Relaxed structures from a DFT study of interstitial H in amorphous Ga-Zn oxide (Ga:Zn = 1:5)

They can include metastable forms and reference structures, such as a clean host or a free molecule. Learned potentials proposed many of the starting structures, and made any amorphous part.

A periodic cell (Ga12HO78Zn60, charge +1), relaxed in r2SCAN:
151
Lattice="12.3414 0 0 0 12.3414 0 0 0 12.3414" pbc="T T T"
Zn 3.487 7.557 0.005
Zn 2.03 2.431 0.236
Zn 6.448 2.596 0.246
Ga 0.326 11.739 0.211
Zn 3.219 10.223 0.281
O 0.714 3.855 0.534
Zn 6.386 10.905 0.61
O 4.512 11.606 0.738
O 8.201 2.164 0.843
O 5.238 3.914 0.761
Zn 11.927 8.367 0.827
O 0.612 1.074 0.943
Ga 1.543 5.466 1.005
Zn 8.658 8.248 0.99
Zn 9.051 3.949 1.3
O 6.852 9.077 1.337
O 10.025 0.079 1.392
O 0.188 6.637 1.405
O 0.068 10.34 1.445
Ga 6.224 7.319 1.506
O 2.834 8.734 1.456
O 7.876 6.515 1.644
H 3.799 1.818 1.826
Zn 12.027 2.632 1.759
O 10.248 8.748 1.942
O 2.941 2.219 2.03
Ga 8.396 0.79 2.092
O 7.223 11.766 2.119
Zn 4.535 4.871 2.226
Zn 10.534 10.678 2.187
O 10.742 3.834 2.425
O 2.597 5.183 2.48
Zn 1.565 9.858 2.602
Zn 1.658 0.812 2.678
Zn 11.494 5.642 2.696
Zn 4.355 11.739 2.733
O 4.991 6.885 2.788
O 8.082 3.951 3.189
Zn 3.878 8.483 3.176
Zn 7.025 10.084 3.178
O 2.377 11.548 3.269
Zn 10.927 0.719 3.446
Zn 8.175 5.905 3.438
O 5.037 10.049 3.476
O 4.785 1.04 3.617
O 0.167 1.715 3.553
O 9.036 1.31 3.77
Ga 10.005 8.221 3.772
O 10.076 6.35 3.892
Zn 3.795 2.609 3.979
Zn 9.644 3.201 4.004
O 4.958 4.159 3.963
O 10.407 11.352 4.025
O 8.325 8.878 4.061
O 2.244 9.025 4.246
Ga 2.207 5.22 4.298
O 0.436 5.832 4.393
Zn 6.695 3.502 4.452
Zn 5.17 6.103 4.699
O 11.459 8.737 4.726
Zn 0.792 7.793 4.823
O 2.311 3.46 5.003
O 7.034 5.879 4.995
Zn 5.705 0.483 5.169
Zn 0.409 2.763 5.162
Zn 2.39 10.94 5.179
O 6.986 11.26 5.179
Zn 8.783 12.177 5.2
O 3.357 6.263 5.253
Zn 5.174 10.229 5.448
O 10.866 3.335 5.473
Zn 11.033 5.413 5.505
Zn 11.266 10.493 5.535
O 6.316 2.226 5.845
Zn 7.984 9.63 5.815
O 5.193 8.465 6.086
O 4.009 11.657 6.149
O 0.696 11.068 6.272
Zn 3.372 7.892 6.383
Ga 7.685 6.431 6.598
O 9.595 10.605 6.596
O 1.455 7.932 6.668
O 8.762 0.995 6.822
O 9.356 5.708 6.76
O 0.902 2.244 6.996
Zn 10.283 2.194 6.984
Zn 2.731 3.176 6.972
O 7.964 8.204 7.134
O 12.004 5.315 7.318
Zn 0.532 0.326 7.357
Ga 7.155 1.747 7.4
Zn 0.624 9.477 7.506
Zn 1.327 6.28 7.599
O 6.28 5.962 7.747
Zn 9.619 8.965 7.842
Zn 4.349 0.15 7.917
Zn 5.83 8.061 7.875
O 11.086 0.678 8.07
O 2.553 4.814 8.079
O 6.253 0.38 8.234
Zn 0.08 3.543 8.198
Ga 10.345 5.289 8.202
Zn 9.43 11.933 8.248
O 3.651 2.026 8.267
Zn 4.324 5.618 8.29
O 3.887 7.49 8.322
O 11.415 8.638 8.382
O 10.406 3.477 8.523
O 7.583 2.955 8.723
Zn 6.834 4.635 9.084
O 1.597 9.839 9.104
O 1.186 0.42 9.271
O 9.342 10.242 9.349
Zn 2.652 8.285 9.541
Zn 2.091 2.11 9.562
O 1.203 6.855 9.591
O 6.322 8.65 9.622
Zn 9.206 2.467 9.737
Zn 4.762 2.588 9.821
O 4.914 4.522 9.843
O 10.508 6.247 9.762
Ga 11.871 7.553 9.802
O 3.982 11.64 9.754
Zn 11.683 0.912 9.915
Ga 2.147 11.321 9.933
O 0.777 3.598 10.02
Zn 6.945 0.262 10.07
O 8.843 0.574 10.101
Zn 1.973 5.122 10.123
Zn 5.073 10.027 10.253
Zn 7.918 9.559 10.376
Zn 10.896 10.084 10.421
O 7.612 5.538 10.559
Zn 6.625 7.175 10.803
O 5.853 1.56 11.078
O 10.742 2.183 11.07
O 3.62 9.025 11.079
O 6.679 10.912 11.068
O 3.17 2.022 11.168
Ga 9.223 6.142 11.16
O 11.386 11.742 11.236
O 11.646 8.573 11.296
O 8.592 7.913 11.428
Zn 4.259 0.43 11.54
Zn 11.592 3.857 11.46
Zn 4.72 5.022 11.678
O 1.941 11.403 11.765
Zn 9.765 0.635 11.862
O 2.717 5.755 11.897
O 10.029 4.887 12.203
O 5.352 6.862 12.252

A periodic cell (Ga12HO78Zn60, charge +1), relaxed in HSE06:
151
Lattice="12.3414 0 0 0 12.3414 0 0 0 12.3414" pbc="T T T"
Zn 3.492 7.563 0.012
Zn 2.034 2.412 0.245
Ga 0.326 11.73 0.207
Zn 6.433 2.594 0.252
Zn 3.217 10.223 0.265
O 0.723 3.85 0.527
Zn 6.377 10.9 0.614
O 4.506 11.603 0.737
O 5.24 3.929 0.759
Zn 11.918 8.357 0.818
O 0.61 1.06 0.944
O 8.185 2.175 0.861
Ga 1.543 5.461 1.005
Zn 8.649 8.238 1.001
Zn 9.057 3.948 1.302
O 6.847 9.075 1.342
O 10.025 0.08 1.39
O 0.193 6.63 1.404
O 0.069 10.337 1.442
Ga 6.221 7.323 1.511
O 2.836 8.746 1.455
O 7.864 6.52 1.66
Zn 12.056 2.648 1.771
H 3.79 1.783 1.864
O 10.247 8.744 1.939
O 2.938 2.201 2.035
Ga 8.398 0.792 2.085
O 7.238 11.765 2.106
Zn 4.53 4.874 2.226
Zn 10.539 10.672 2.182
O 10.748 3.839 2.417
O 2.588 5.172 2.481
Zn 1.57 9.861 2.603
Zn 1.642 0.806 2.679
Zn 11.5 5.647 2.707
Zn 4.344 11.732 2.736
O 4.983 6.891 2.782
O 8.091 3.957 3.207
Zn 3.875 8.495 3.176
Zn 7.024 10.093 3.179
O 2.368 11.55 3.273
Zn 10.917 0.71 3.414
Zn 8.182 5.904 3.45
O 5.038 10.053 3.482
O 4.777 1.039 3.609
O 0.155 1.713 3.55
O 9.04 1.308 3.759
Ga 10.012 8.223 3.769
O 10.081 6.359 3.896
Zn 3.8 2.618 3.972
Zn 9.657 3.194 3.992
O 4.959 4.163 3.961
O 10.41 11.35 4.016
O 8.337 8.884 4.052
Ga 2.208 5.216 4.297
O 2.243 9.03 4.251
O 0.442 5.83 4.397
Zn 6.694 3.517 4.46
Zn 5.169 6.107 4.686
O 11.46 8.735 4.726
Zn 0.796 7.795 4.834
O 2.311 3.459 5.002
O 7.03 5.886 5.002
Zn 5.704 0.489 5.158
Zn 0.408 2.762 5.159
O 3.354 6.26 5.247
Zn 2.382 10.946 5.182
O 6.988 11.258 5.174
Zn 8.782 12.179 5.196
O 10.868 3.338 5.472
Zn 11.03 5.412 5.511
Zn 5.178 10.236 5.452
Zn 11.266 10.496 5.521
O 6.325 2.222 5.843
Zn 7.996 9.624 5.806
O 5.189 8.48 6.101
O 4.01 11.662 6.146
O 0.688 11.07 6.278
Zn 3.378 7.876 6.39
Ga 7.686 6.431 6.601
O 9.595 10.606 6.589
O 1.457 7.929 6.676
O 8.762 1 6.815
O 9.349 5.701 6.769
O 0.896 2.248 6.996
Zn 10.276 2.202 6.986
Zn 2.722 3.176 6.976
O 7.976 8.199 7.126
O 11.998 5.325 7.324
Zn 0.525 0.331 7.364
Ga 7.157 1.746 7.397
Zn 0.637 9.475 7.512
Zn 1.326 6.279 7.607
O 6.285 5.959 7.745
Zn 9.62 8.982 7.843
Zn 4.357 0.154 7.917
Zn 5.831 8.046 7.878
O 11.08 0.682 8.07
O 2.554 4.812 8.081
O 6.259 0.384 8.233
Zn 0.078 3.554 8.197
Ga 10.342 5.287 8.202
Zn 9.427 11.936 8.239
O 3.649 2.026 8.267
Zn 4.327 5.613 8.299
O 3.886 7.479 8.327
O 11.417 8.669 8.41
O 10.407 3.481 8.524
O 7.586 2.958 8.71
Zn 6.834 4.634 9.088
O 1.616 9.845 9.098
O 1.184 0.414 9.271
O 9.337 10.248 9.351
Zn 2.651 8.284 9.54
Zn 2.09 2.1 9.561
O 1.195 6.855 9.594
O 6.326 8.65 9.62
Zn 9.205 2.462 9.732
Zn 4.749 2.588 9.83
O 4.918 4.519 9.849
O 10.499 6.255 9.752
Ga 11.867 7.549 9.8
O 3.981 11.637 9.752
Zn 11.678 0.901 9.913
Ga 2.151 11.323 9.931
O 0.78 3.594 10.014
Zn 6.942 0.267 10.075
O 8.84 0.577 10.104
Zn 1.963 5.125 10.125
Zn 5.078 10.023 10.253
Zn 7.915 9.563 10.375
Zn 10.915 10.075 10.391
O 7.619 5.547 10.549
Zn 6.637 7.184 10.814
O 5.847 1.561 11.083
O 10.745 2.178 11.066
O 3.624 9.019 11.077
O 6.676 10.913 11.072
O 3.164 2.012 11.167
Ga 9.223 6.144 11.152
O 11.391 11.729 11.233
O 11.642 8.564 11.291
O 8.595 7.91 11.436
Zn 4.262 0.424 11.533
Zn 11.591 3.849 11.458
Zn 4.721 5.037 11.679
O 1.933 11.395 11.756
Zn 9.783 0.626 11.854
O 2.712 5.763 11.901
O 10.025 4.888 12.191
O 5.357 6.871 12.256

A periodic cell (Ga12HO78Zn60, charge -1), relaxed in r2SCAN:
151
Lattice="12.3414 0 0 0 12.3414 0 0 0 12.3414" pbc="T T T"
Zn 3.519 7.579 0.002
Zn 6.294 2.606 0.285
Zn 3.163 10.233 0.284
Ga 0.281 11.703 0.265
Zn 2.832 2.793 0.547
O 0.907 3.84 0.479
Zn 6.374 10.95 0.567
O 4.816 3.771 0.711
O 4.482 11.589 0.712
Zn 11.885 8.305 0.794
Zn 8.666 8.421 0.827
O 8.043 2.232 0.894
Ga 1.546 5.503 0.989
Zn 9.188 3.839 1.326
O 6.821 9.131 1.302
O 9.806 12.339 1.308
O 0.181 0.778 1.391
O 0.17 6.616 1.413
O 0.028 10.208 1.403
Ga 6.27 7.366 1.49
O 2.858 8.726 1.454
O 7.917 6.602 1.621
Zn 0.273 2.755 2.023
O 10.233 8.639 1.95
Zn 10.406 10.589 2.044
Ga 8.288 0.804 2.071
Zn 4.518 4.987 2.205
O 7.05 11.831 2.154
O 2.42 2.391 2.325
O 10.95 3.75 2.416
O 2.602 5.321 2.493
Zn 1.506 9.79 2.589
Zn 11.513 5.605 2.724
Zn 4.325 11.753 2.698
Zn 1.606 0.711 2.844
O 5.033 6.916 2.771
Zn 11.028 0.641 2.978
O 8.237 3.972 3.179
Zn 3.881 8.505 3.187
Zn 6.996 10.089 3.163
O 2.382 11.436 3.277
Zn 8.228 5.918 3.374
O 5.026 10.066 3.502
O 4.729 1.028 3.624
O 9.057 1.288 3.693
O 0.123 1.609 3.81
Zn 3.731 2.642 3.783
Ga 9.995 8.203 3.764
Zn 9.804 3.096 3.948
O 5.015 4.144 3.857
O 10.098 6.333 3.917
O 10.442 11.345 3.873
O 8.311 8.881 4.043
O 2.207 8.955 4.22
Ga 2.223 5.238 4.329
Zn 6.786 3.612 4.412
O 0.447 5.826 4.422
Zn 5.2 6.082 4.67
O 11.439 8.719 4.737
Zn 6.048 0.611 4.85
Zn 0.761 7.77 4.853
O 7.065 5.85 4.962
O 2.344 3.518 5.075
O 7.036 11.299 5.122
Zn 8.939 12.176 5.113
Zn 0.433 2.776 5.242
Zn 2.335 10.842 5.193
O 3.417 6.28 5.25
Zn 11.279 10.53 5.413
O 10.864 3.366 5.519
Zn 11.014 5.399 5.524
Zn 5.155 10.359 5.469
O 6.452 2.275 5.756
Zn 7.994 9.652 5.79
O 5.218 8.55 6.088
O 0.64 11.046 6.277
O 3.813 11.472 6.297
Zn 3.411 7.925 6.373
O 9.618 10.603 6.536
Ga 7.684 6.444 6.58
O 1.503 7.94 6.669
O 8.774 0.941 6.79
O 9.344 5.722 6.78
Zn 10.263 2.182 6.97
Zn 2.728 3.206 7.021
O 0.922 2.246 7.061
O 7.946 8.221 7.108
Zn 0.542 0.325 7.344
Ga 7.166 1.703 7.347
O 12.002 5.296 7.33
Zn 0.568 9.458 7.496
Zn 1.281 6.312 7.621
O 6.289 5.961 7.737
Zn 9.646 8.96 7.81
Zn 4.275 0.14 7.888
Zn 5.843 8.104 7.86
O 11.085 0.672 8.049
O 2.546 4.864 8.113
O 6.19 0.397 8.194
Zn 0.035 3.52 8.221
Ga 10.346 5.301 8.215
O 11.41 8.389 8.151
Zn 9.469 11.875 8.233
O 3.614 2.024 8.306
Zn 4.319 5.65 8.301
O 3.901 7.522 8.328
O 10.369 3.477 8.508
O 7.572 2.907 8.684
Zn 6.843 4.597 9.043
O 1.53 9.824 9.108
O 1.183 0.421 9.273
O 9.354 10.178 9.322
Zn 2.608 8.281 9.519
O 1.141 6.889 9.609
O 6.292 8.603 9.649
Zn 2.049 2.114 9.662
Zn 9.2 2.446 9.722
Zn 4.75 2.568 9.811
O 4.931 4.51 9.82
O 10.483 6.227 9.783
Ga 11.79 7.623 9.767
O 3.925 11.627 9.765
Zn 11.667 0.841 9.903
Zn 6.913 0.272 10.024
O 8.821 0.54 10.05
O 0.757 3.598 10.018
Ga 2.083 11.299 9.951
Zn 1.892 5.153 10.125
Zn 5.03 10.006 10.24
Zn 7.877 9.558 10.351
O 7.595 5.366 10.613
Zn 6.668 7.083 10.775
O 10.716 2.143 11.046
Zn 10.379 10.08 11.006
O 6.616 10.923 11.016
O 5.838 1.552 11.081
O 3.567 9.033 11.07
O 3.185 2.052 11.213
Ga 9.219 6.016 11.183
O 11.399 11.729 11.236
O 8.522 7.763 11.346
O 11.552 8.568 11.281
Zn 4.215 0.406 11.514
Zn 11.687 3.713 11.58
Zn 4.679 5.058 11.621
Zn 9.759 0.559 11.805
O 1.907 11.459 11.793
O 2.718 5.809 11.869
O 10.083 4.805 12.231
H 9.232 10.11 12.247
O 5.374 6.82 12.259

A periodic cell (Ga12HO78Zn60, charge -1), relaxed in HSE06:
151
Lattice="12.3414 0 0 0 12.3414 0 0 0 12.3414" pbc="T T T"
Zn 3.524 7.587 0.004
Zn 6.29 2.602 0.288
Zn 3.165 10.236 0.27
Ga 0.277 11.694 0.267
Zn 2.833 2.809 0.54
O 0.909 3.847 0.477
Zn 6.361 10.949 0.584
O 4.815 3.782 0.706
O 4.473 11.592 0.719
Zn 11.877 8.303 0.782
Zn 8.649 8.378 0.849
O 8.034 2.235 0.912
Ga 1.542 5.507 0.989
Zn 9.191 3.833 1.331
O 6.816 9.126 1.308
O 9.795 12.317 1.293
O 0.167 0.766 1.393
O 0.17 6.617 1.409
O 0.032 10.2 1.401
Ga 6.256 7.369 1.497
O 2.862 8.738 1.451
O 7.89 6.596 1.646
O 10.223 8.652 1.934
Zn 0.282 2.754 2.02
Ga 8.299 0.797 2.064
Zn 10.424 10.592 2.055
Zn 4.503 4.984 2.206
O 7.056 11.838 2.158
O 2.422 2.382 2.314
O 10.959 3.755 2.412
O 2.587 5.311 2.495
Zn 1.514 9.794 2.591
Zn 11.52 5.609 2.732
Zn 4.315 11.753 2.708
Zn 1.595 0.713 2.838
O 5.018 6.917 2.766
Zn 11.029 0.643 2.978
O 8.245 3.972 3.193
Zn 3.876 8.517 3.187
Zn 6.99 10.098 3.168
O 2.371 11.441 3.28
Zn 8.234 5.912 3.393
O 5.024 10.07 3.511
O 4.719 1.023 3.634
O 9.08 1.284 3.675
O 0.123 1.621 3.803
Zn 3.727 2.64 3.777
Ga 10.001 8.209 3.75
Zn 9.816 3.093 3.94
O 5.011 4.144 3.852
O 10.102 6.347 3.913
O 10.454 11.351 3.873
O 8.324 8.889 4.031
O 2.21 8.962 4.226
Ga 2.223 5.236 4.332
Zn 6.782 3.625 4.42
O 0.452 5.828 4.427
Zn 5.194 6.078 4.656
O 11.45 8.724 4.706
Zn 6.045 0.615 4.851
Zn 0.771 7.775 4.863
O 7.057 5.845 4.972
O 2.343 3.521 5.075
O 7.036 11.299 5.123
Zn 8.938 12.172 5.106
Zn 0.434 2.775 5.243
O 3.414 6.277 5.249
Zn 2.328 10.852 5.198
Zn 11.28 10.523 5.408
O 10.865 3.369 5.519
Zn 11.012 5.399 5.527
Zn 5.154 10.355 5.479
O 6.468 2.273 5.753
Zn 8.001 9.643 5.78
O 5.223 8.559 6.113
O 0.634 11.043 6.285
O 3.814 11.479 6.293
Zn 3.425 7.908 6.392
O 9.618 10.598 6.521
Ga 7.684 6.435 6.583
O 1.511 7.937 6.677
O 8.775 0.944 6.78
O 9.34 5.712 6.784
Zn 10.258 2.185 6.971
Zn 2.72 3.206 7.024
O 0.917 2.248 7.062
O 7.953 8.208 7.093
Ga 7.173 1.705 7.344
O 12 5.3 7.333
Zn 0.534 0.325 7.353
Zn 0.575 9.451 7.507
Zn 1.281 6.309 7.626
O 6.296 5.958 7.741
Zn 9.637 8.966 7.813
Zn 4.28 0.143 7.889
Zn 5.864 8.098 7.879
O 11.079 0.671 8.048
O 2.553 4.865 8.113
O 6.194 0.406 8.188
Zn 0.037 3.526 8.223
Ga 10.347 5.293 8.21
O 11.404 8.393 8.158
Zn 9.464 11.873 8.217
O 3.609 2.024 8.308
Zn 4.325 5.652 8.312
O 3.913 7.521 8.347
O 10.375 3.476 8.507
O 7.582 2.913 8.668
Zn 6.84 4.592 9.05
O 1.537 9.827 9.112
O 1.178 0.414 9.276
O 9.339 10.185 9.305
Zn 2.605 8.283 9.522
O 1.138 6.886 9.61
Zn 2.048 2.1 9.665
Zn 9.205 2.439 9.717
O 6.329 8.625 9.66
Zn 4.728 2.575 9.823
O 4.931 4.511 9.828
O 10.482 6.217 9.774
Ga 11.787 7.609 9.759
O 3.919 11.623 9.763
Zn 11.661 0.826 9.9
Zn 6.908 0.287 10.023
O 8.815 0.542 10.046
O 0.765 3.594 10.015
Ga 2.083 11.298 9.954
Zn 1.89 5.154 10.125
Zn 5.039 10.003 10.239
Zn 7.896 9.605 10.421
O 7.598 5.375 10.604
Zn 6.695 7.104 10.786
O 10.721 2.132 11.042
Zn 10.404 10.071 10.962
O 6.59 10.951 11.03
O 5.832 1.563 11.082
O 3.575 9.032 11.069
O 3.181 2.039 11.217
Ga 9.224 6.001 11.174
O 11.402 11.72 11.238
O 11.557 8.558 11.268
O 8.547 7.74 11.368
Zn 4.225 0.397 11.507
Zn 11.687 3.703 11.574
Zn 4.687 5.075 11.625
Zn 9.763 0.543 11.793
O 1.895 11.451 11.791
O 2.715 5.817 11.876
H 9.152 10.129 12.135
O 10.078 4.792 12.222
O 5.38 6.831 12.259

A periodic cell (Ga12HO78Zn60, charge -1), relaxed in r2SCAN:
151
Lattice="12.3414 0 0 0 12.3414 0 0 0 12.3414" pbc="T T T"
Zn 3.498 7.56 0.004
H 9.323 10.205 0.065
Ga 0.332 11.761 0.228
Zn 6.388 2.611 0.263
Zn 3.195 10.211 0.269
Zn 2.236 2.418 0.434
O 0.763 3.879 0.496
Zn 6.401 10.913 0.567
O 5.155 3.918 0.745
O 4.507 11.574 0.701
Zn 11.913 8.352 0.821
O 8.146 2.176 0.85
Zn 8.683 8.402 0.888
O 0.64 1.045 0.987
Ga 1.55 5.48 0.999
Zn 9.13 3.883 1.318
O 6.837 9.108 1.322
O 10.006 0.16 1.44
O 0.18 6.635 1.4
O 2.826 8.728 1.447
O 0.035 10.332 1.435
Ga 6.268 7.342 1.494
O 7.928 6.589 1.632
Zn 0.027 2.725 1.972
O 10.268 8.667 1.987
Zn 10.412 10.64 2.046
Ga 8.337 0.809 2.104
O 7.189 11.768 2.105
Zn 4.528 4.947 2.202
O 2.428 2.501 2.316
O 10.838 3.804 2.447
O 2.625 5.367 2.484
Zn 1.53 9.848 2.584
Zn 11.491 5.652 2.702
Zn 4.359 11.778 2.68
Zn 1.672 0.794 2.752
O 5.035 6.919 2.785
O 8.127 3.949 3.179
Zn 3.872 8.488 3.164
Zn 7.008 10.083 3.175
Zn 10.858 0.653 3.324
O 2.388 11.508 3.257
Zn 8.183 5.908 3.404
O 5.018 10.066 3.463
O 4.793 1.057 3.57
O 0.087 1.578 3.683
Zn 3.741 2.646 3.711
O 8.97 1.319 3.786
Ga 9.986 8.209 3.793
O 4.982 4.149 3.903
O 10.075 6.332 3.919
Zn 9.698 3.171 3.99
O 10.298 11.286 3.951
O 8.299 8.873 4.078
O 2.22 9.011 4.224
Ga 2.212 5.226 4.303
Zn 6.697 3.433 4.377
O 0.438 5.84 4.394
Zn 5.192 6.066 4.678
Zn 0.772 7.789 4.82
O 11.428 8.717 4.779
O 2.3 3.502 5.047
O 7.053 5.908 4.975
Zn 5.636 0.505 5.154
Zn 0.427 2.745 5.17
O 3.396 6.259 5.246
Zn 2.365 10.927 5.163
O 6.957 11.268 5.183
Zn 8.76 12.176 5.187
Zn 5.155 10.257 5.43
O 10.87 3.342 5.491
Zn 11.024 5.406 5.514
Zn 11.223 10.517 5.473
O 6.321 2.219 5.825
Zn 7.971 9.642 5.826
O 5.183 8.509 6.103
O 3.975 11.68 6.139
O 0.658 11.065 6.243
Zn 3.383 7.88 6.376
Ga 7.685 6.447 6.589
O 1.479 7.923 6.647
O 9.583 10.61 6.607
O 8.756 0.972 6.827
O 9.345 5.717 6.78
O 0.897 2.232 7.014
Zn 10.263 2.189 6.976
Zn 2.71 3.201 6.983
O 7.942 8.217 7.15
Zn 0.519 0.318 7.346
O 11.995 5.298 7.317
Ga 7.146 1.718 7.378
Zn 0.565 9.452 7.459
Zn 1.271 6.309 7.625
O 6.273 5.956 7.73
Zn 4.305 0.165 7.92
Zn 5.825 8.061 7.872
Zn 9.633 8.972 7.861
O 11.073 0.678 8.061
O 2.523 4.845 8.101
O 6.215 0.377 8.223
Zn 0.042 3.522 8.195
Ga 10.348 5.318 8.22
O 11.412 8.424 8.176
O 3.614 2.04 8.294
Zn 4.303 5.618 8.29
O 3.884 7.488 8.323
Zn 9.458 11.889 8.286
O 10.369 3.49 8.504
O 7.557 2.922 8.71
O 1.611 9.834 9.007
Zn 6.825 4.615 9.05
O 1.173 0.415 9.261
O 9.372 10.191 9.387
Zn 2.612 8.27 9.52
Zn 2.049 2.112 9.616
O 1.135 6.894 9.614
O 6.281 8.61 9.639
Zn 9.19 2.46 9.721
O 3.941 11.633 9.738
Zn 4.733 2.587 9.835
O 4.912 4.517 9.827
O 10.494 6.254 9.789
Ga 11.798 7.659 9.791
Zn 11.658 0.864 9.914
Ga 2.101 11.293 9.91
O 0.754 3.597 10.004
Zn 6.93 0.274 10.057
O 8.83 0.558 10.105
Zn 1.899 5.151 10.127
Zn 5.027 10.01 10.235
Zn 7.865 9.549 10.335
O 7.6 5.435 10.574
Zn 6.642 7.113 10.797
O 10.71 2.194 11.03
O 6.618 10.913 11.015
O 5.833 1.559 11.082
O 3.58 9.01 11.059
Zn 10.367 10.126 11.085
O 3.15 2.022 11.205
Ga 9.208 6.074 11.176
O 11.576 8.618 11.305
O 11.38 11.791 11.271
O 8.524 7.82 11.378
Zn 4.233 0.416 11.528
Zn 11.625 3.795 11.525
Zn 4.687 5.036 11.651
O 1.917 11.363 11.738
Zn 9.78 0.668 11.888
O 2.713 5.78 11.871
O 10.04 4.849 12.229
O 5.359 6.857 12.259

A periodic cell (Ga12HO78Zn60, charge -1), relaxed in HSE06:
151
Lattice="12.3414 0 0 0 12.3414 0 0 0 12.3414" pbc="T T T"
Zn 3.506 7.566 0.008
H 9.294 10.21 0.029
Ga 0.332 11.751 0.226
Zn 6.38 2.609 0.267
Zn 3.197 10.213 0.254
Zn 2.204 2.399 0.424
O 0.763 3.884 0.491
Zn 6.395 10.909 0.574
O 5.159 3.931 0.742
O 4.503 11.574 0.701
Zn 11.903 8.343 0.812
O 8.133 2.186 0.87
Zn 8.674 8.392 0.897
O 0.629 1.031 0.991
Ga 1.55 5.48 0.997
Zn 9.137 3.879 1.325
O 6.832 9.106 1.326
O 9.999 0.153 1.431
O 0.186 6.633 1.401
O 2.834 8.74 1.446
O 0.04 10.327 1.432
Ga 6.265 7.345 1.499
O 7.916 6.593 1.649
Zn 0.075 2.751 2.005
O 10.267 8.67 1.98
Ga 8.341 0.809 2.098
Zn 10.424 10.638 2.052
O 7.196 11.773 2.099
Zn 4.52 4.95 2.199
O 2.397 2.494 2.313
O 10.853 3.807 2.447
O 2.613 5.353 2.486
Zn 1.54 9.85 2.585
Zn 11.498 5.658 2.713
Zn 4.353 11.777 2.682
Zn 1.644 0.783 2.753
O 5.027 6.922 2.777
O 8.135 3.953 3.196
Zn 3.873 8.502 3.164
Zn 7.007 10.094 3.176
Zn 10.853 0.654 3.3
O 2.384 11.511 3.259
Zn 8.189 5.906 3.416
O 5.021 10.073 3.47
O 4.781 1.061 3.565
O 0.077 1.576 3.694
Zn 3.727 2.646 3.697
O 8.979 1.319 3.772
Ga 9.993 8.215 3.785
O 4.977 4.145 3.893
O 10.08 6.344 3.922
O 10.308 11.294 3.947
Zn 9.712 3.168 3.982
O 8.314 8.884 4.069
O 2.222 9.016 4.228
Ga 2.212 5.226 4.306
Zn 6.689 3.435 4.374
O 0.444 5.843 4.4
Zn 5.19 6.06 4.66
Zn 0.778 7.795 4.831
O 11.434 8.722 4.763
O 2.296 3.505 5.047
O 7.048 5.919 4.98
Zn 5.624 0.513 5.15
Zn 0.424 2.744 5.179
O 3.397 6.253 5.244
Zn 2.359 10.932 5.164
O 6.959 11.27 5.181
Zn 8.757 12.181 5.179
Zn 5.162 10.265 5.436
O 10.87 3.347 5.494
Zn 11.022 5.407 5.521
Zn 11.223 10.517 5.463
O 6.329 2.214 5.823
Zn 7.982 9.638 5.818
O 5.178 8.53 6.126
O 3.978 11.689 6.136
O 0.654 11.064 6.25
Zn 3.393 7.862 6.388
Ga 7.684 6.445 6.59
O 9.585 10.608 6.6
O 1.486 7.918 6.655
O 8.757 0.978 6.818
O 9.339 5.712 6.789
O 0.893 2.235 7.021
Zn 10.257 2.196 6.978
Zn 2.703 3.201 6.986
O 7.949 8.211 7.139
O 11.99 5.303 7.324
Zn 0.512 0.32 7.354
Ga 7.15 1.718 7.375
Zn 0.575 9.445 7.468
Zn 1.271 6.306 7.631
O 6.278 5.952 7.729
Zn 4.313 0.168 7.922
Zn 5.833 8.05 7.878
Zn 9.632 8.98 7.86
O 11.068 0.681 8.062
O 2.526 4.843 8.102
O 6.222 0.382 8.22
Zn 0.042 3.53 8.201
Ga 10.347 5.314 8.219
O 11.411 8.429 8.182
O 3.614 2.039 8.295
Zn 4.306 5.615 8.301
O 3.887 7.479 8.335
Zn 9.457 11.887 8.274
O 10.372 3.493 8.505
O 7.562 2.925 8.696
O 1.62 9.835 9.01
Zn 6.825 4.612 9.054
O 1.172 0.407 9.264
O 9.362 10.192 9.381
Zn 2.61 8.268 9.52
Zn 2.053 2.099 9.615
O 1.131 6.89 9.616
O 6.293 8.616 9.64
Zn 9.191 2.452 9.715
O 3.938 11.627 9.734
Zn 4.72 2.588 9.845
O 4.915 4.514 9.834
O 10.49 6.25 9.783
Ga 11.795 7.648 9.785
Zn 11.655 0.853 9.911
Ga 2.102 11.292 9.91
O 0.763 3.589 10.003
Zn 6.927 0.279 10.058
O 8.828 0.558 10.103
Zn 1.89 5.15 10.13
Zn 5.032 10.005 10.232
Zn 7.866 9.564 10.356
O 7.606 5.445 10.562
Zn 6.657 7.125 10.805
O 10.711 2.186 11.026
O 6.608 10.921 11.021
O 5.83 1.562 11.084
O 3.585 9.006 11.056
Zn 10.386 10.116 11.06
O 3.146 2.007 11.21
Ga 9.209 6.071 11.17
O 11.58 8.605 11.296
O 11.387 11.782 11.271
O 8.535 7.813 11.386
Zn 4.242 0.407 11.519
Zn 11.618 3.785 11.531
Zn 4.691 5.05 11.654
O 1.91 11.355 11.732
Zn 9.791 0.654 11.878
O 2.711 5.789 11.877
O 10.032 4.847 12.223
O 5.366 6.865 12.26
